Relaxed structures: R-3m Sb2Te3(0001) on F-43m GaSb(111)A

4 cells of Sb2Te3(0001) on 4 of GaSb(111)A, with [2-1-10] along [10-1]; the film is strained by +0.9% and +0.9% in the plane and −1.1% along its normal. The learned potential PET-MAD placed the film on the substrate, for up to three pairs of terminations. DFT then relaxed up to 6 Å on each side of the interface, with the rest of the substrate held and the rest of the film rigid, and the same atoms of each slab alone.

The interface (28 Ga, 52 Sb and 36 Te atoms), relaxed in r2SCAN+rVV10:
116
Lattice="8.6404 0 0 -4.3202 7.4828 0 0 0 67.2" pbc="T T F"
Sb 4.328 2.41 6.983
Sb -2.087 6.268 6.988
Sb 2.109 6.266 6.993
Ga 2.681 4.026 8.211
Ga 5.975 4.029 8.211
Ga 4.331 6.895 8.213
Ga 0.008 7.478 8.185
Sb 0.008 0.006 10.805
Sb -2.148 3.733 10.806
Sb 2.162 3.735 10.806
Sb 0.007 7.478 10.832
Ga 2.177 1.242 11.7
Ga 6.477 1.24 11.699
Ga 0.006 4.994 11.699
Ga 4.328 4.988 11.715
Sb 2.16 1.247 14.357
Sb 6.48 1.247 14.357
Sb 0 4.989 14.357
Sb 4.32 4.989 14.357
Ga 0 2.494 15.239
Ga 4.32 2.494 15.239
Ga -2.16 6.236 15.239
Ga 2.16 6.236 15.239
Sb 0 2.494 17.885
Sb 4.32 2.494 17.885
Sb -2.16 6.236 17.885
Sb 2.16 6.236 17.885
Ga 0 0 18.767
Ga 4.32 0 18.767
Ga -2.16 3.741 18.767
Ga 2.16 3.741 18.767
Sb 0 0 21.412
Sb 4.32 0 21.412
Sb -2.16 3.741 21.412
Sb 2.16 3.741 21.412
Ga 2.16 1.247 22.294
Ga 6.48 1.247 22.294
Ga 0 4.989 22.294
Ga 4.32 4.989 22.294
Sb 2.16 1.247 24.94
Sb 6.48 1.247 24.94
Sb 0 4.989 24.94
Sb 4.32 4.989 24.94
Ga 4.319 2.488 25.687
Ga -2.149 6.237 25.833
Ga 2.147 6.239 25.834
Ga -0.002 2.508 25.948
Sb 4.325 2.174 28.263
Sb -2.038 6.288 28.488
Sb 2.002 6.327 28.486
Sb 0.002 2.568 28.708
Ga 2.393 3.785 29.1
Ga 6.242 3.764 29.131
Ga 4.312 7.428 29.111
Ga 4.276 0.011 30.085
Sb 4.313 4.071 31.141
Te 4.316 6.745 31.828
Te 0.005 5.374 32.366
Te 2.271 1.654 32.486
Te 6.4 1.668 32.498
Sb 4.323 3.075 33.908
Sb -2.089 6.713 34.093
Sb 2.075 6.729 34.098
Sb 0 2.983 34.244
Te 4.317 0.328 35.967
Te -0.004 0.338 36.086
Te 2.135 4.101 36.134
Te -2.13 4.094 36.16
Sb 2.169 1.602 38.049
Sb 6.489 1.602 38.049
Sb 0.009 5.344 38.049
Sb 4.329 5.344 38.049
Te 0.009 2.85 39.733
Te 4.33 2.85 39.733
Te -2.151 6.591 39.733
Te 2.169 6.591 39.733
Te 0.009 0.356 42.716
Te 4.33 0.356 42.716
Te -2.151 4.097 42.716
Te 2.169 4.097 42.716
Sb 2.169 1.603 44.4
Sb 6.489 1.603 44.4
Sb 0.009 5.344 44.4
Sb 4.329 5.344 44.4
Te 0.009 2.85 46.356
Te 4.329 2.85 46.356
Te -2.151 6.591 46.356
Te 2.169 6.591 46.356
Sb 0.009 0.355 48.312
Sb 4.329 0.355 48.312
Sb -2.151 4.097 48.312
Sb 2.169 4.097 48.312
Te 2.169 1.603 49.996
Te 6.49 1.603 49.996
Te 0.009 5.344 49.996
Te 4.33 5.344 49.996
Te 0.009 2.85 52.979
Te 4.33 2.85 52.979
Te -2.151 6.591 52.979
Te 2.169 6.591 52.979
Sb 0.009 0.355 54.663
Sb 4.329 0.355 54.663
Sb -2.151 4.097 54.663
Sb 2.169 4.097 54.663
Te 2.168 1.605 56.614
Te 6.489 1.605 56.614
Te 0.008 5.347 56.614
Te 4.329 5.347 56.614
Sb 0.008 2.854 58.572
Sb 4.329 2.854 58.572
Sb -2.152 6.596 58.572
Sb 2.168 6.596 58.572
Te 0.012 0.359 60.248
Te 4.332 0.359 60.248
Te -2.149 4.101 60.248
Te 2.172 4.101 60.248

The strained slab of R-3m Sb2Te3(0001) alone (24 Sb and 36 Te atoms), relaxed in r2SCAN+rVV10:
60
Lattice="8.6404 0 0 -4.3202 7.4828 0 0 0 40.96" pbc="T T F"
Te 2.169 1.638 6.589
Te 6.49 1.633 6.591
Te 0.012 5.379 6.59
Te 4.333 5.377 6.586
Sb 0.009 2.886 8.267
Sb 4.331 2.887 8.264
Sb -2.15 6.627 8.264
Sb 2.174 6.625 8.265
Te 0.008 0.39 10.223
Te 4.33 0.389 10.223
Te -2.152 4.133 10.226
Te 2.17 4.133 10.226
Sb 2.167 1.636 12.175
Sb 6.487 1.636 12.175
Sb 0.007 5.377 12.175
Sb 4.327 5.377 12.175
Te 0.007 2.883 13.859
Te 4.327 2.883 13.859
Te -2.153 6.625 13.859
Te 2.167 6.625 13.859
Te 0.007 0.389 16.842
Te 4.327 0.389 16.842
Te -2.153 4.13 16.842
Te 2.167 4.13 16.842
Sb 2.167 1.636 18.526
Sb 6.487 1.636 18.526
Sb 0.007 5.377 18.526
Sb 4.327 5.377 18.526
Te 0.007 2.883 20.482
Te 4.327 2.883 20.482
Te -2.153 6.625 20.482
Te 2.167 6.625 20.482
Sb 0.007 0.389 22.439
Sb 4.327 0.389 22.439
Sb -2.153 4.13 22.439
Sb 2.167 4.13 22.439
Te 2.167 1.636 24.122
Te 6.487 1.636 24.122
Te 0.007 5.377 24.122
Te 4.327 5.377 24.122
Te 0.007 2.883 27.105
Te 4.327 2.883 27.105
Te -2.153 6.625 27.105
Te 2.167 6.625 27.105
Sb 0.007 0.389 28.789
Sb 4.327 0.389 28.789
Sb -2.153 4.13 28.789
Sb 2.167 4.13 28.789
Te 2.166 1.639 30.74
Te 6.487 1.639 30.74
Te 0.006 5.38 30.74
Te 4.326 5.38 30.74
Sb 0.006 2.888 32.699
Sb 4.326 2.888 32.699
Sb -2.154 6.629 32.699
Sb 2.166 6.629 32.699
Te 0.009 0.393 34.374
Te 4.33 0.393 34.374
Te -2.151 4.134 34.374
Te 2.169 4.134 34.374
